Relaxed surfaces of LaPt2Zn2Ba2C12Na (P-3m1)

Miller indices refer to the conventional cell with roughly a = 4.3 Å, c = 18.6 Å. A slab's termination, or an adsorbate's site, needn't be the most stable one. Unless it was free, the lattice is the bulk crystal's, which may come from another functional.

A (0001) slab (2 Ba, 12 C, 1 La, 1 Na, 2 Pt and 2 Zn atoms), relaxed in r2SCAN+rVV10 with the first 6 atoms held:
20
Lattice="4.3288 0 0 -2.1644 3.7489 0 0 0 31.9283" pbc="T T F"
Ba 0 0 12.782
Zn 0 2.499 14.991
Pt 2.164 1.25 15.21
La 0 0 17.073
Pt 0 2.499 18.935
Zn 2.164 1.25 19.155
Na 0 0 7.602
C 1.443 0 10.088
C 2.886 0 10.088
C -0.721 1.249 10.088
C 0.721 1.249 10.088
C -1.443 2.5 10.088
C 1.443 2.5 10.088
Ba 0 0 21.33
C 1.442 0 24.069
C 2.887 0 24.069
C -0.721 1.249 24.069
C 0.721 1.249 24.069
C -1.443 2.5 24.069
C 1.443 2.5 24.069

A (0001) slab (4 Ba, 24 C, 2 La, 2 Na, 4 Pt and 4 Zn atoms), relaxed in r2SCAN+rVV10:
40
Lattice="4.3288 0 0 0 7.4978 0 0 0 34.1454" pbc="T T F"
Na 0 7.494 7.755
C 0.722 1.25 10.09
C 3.607 1.25 10.09
C 1.444 2.501 10.085
C 2.885 2.501 10.085
C 0.723 3.745 10.082
C 3.606 3.745 10.082
C 1.444 4.99 10.084
C 2.885 4.99 10.084
C 0.722 6.24 10.09
C 3.607 6.24 10.09
C 1.444 7.494 10.09
C 2.885 7.494 10.09
Ba 0 -0.001 12.787
Ba 2.164 3.748 12.795
Zn 0 2.498 14.987
Zn 2.164 6.248 14.988
Pt 2.164 1.249 15.204
Pt 0 4.998 15.205
La 0 0 17.073
La 2.164 3.749 17.073
Pt 0 2.5 18.942
Pt 2.164 6.248 18.941
Zn 2.164 1.251 19.158
Zn 0 4.999 19.157
Ba 0 0 21.35
Ba 2.164 3.75 21.358
C 1.441 0.004 24.063
C 2.887 0.004 24.063
C 0.72 1.248 24.061
C 3.609 1.248 24.061
C 1.443 2.499 24.056
C 2.886 2.499 24.056
C 0.721 3.752 24.056
C 3.608 3.752 24.056
C 1.443 5.006 24.056
C 2.886 5.006 24.056
C 0.721 6.257 24.061
C 3.608 6.257 24.061
Na 2.164 3.753 26.39
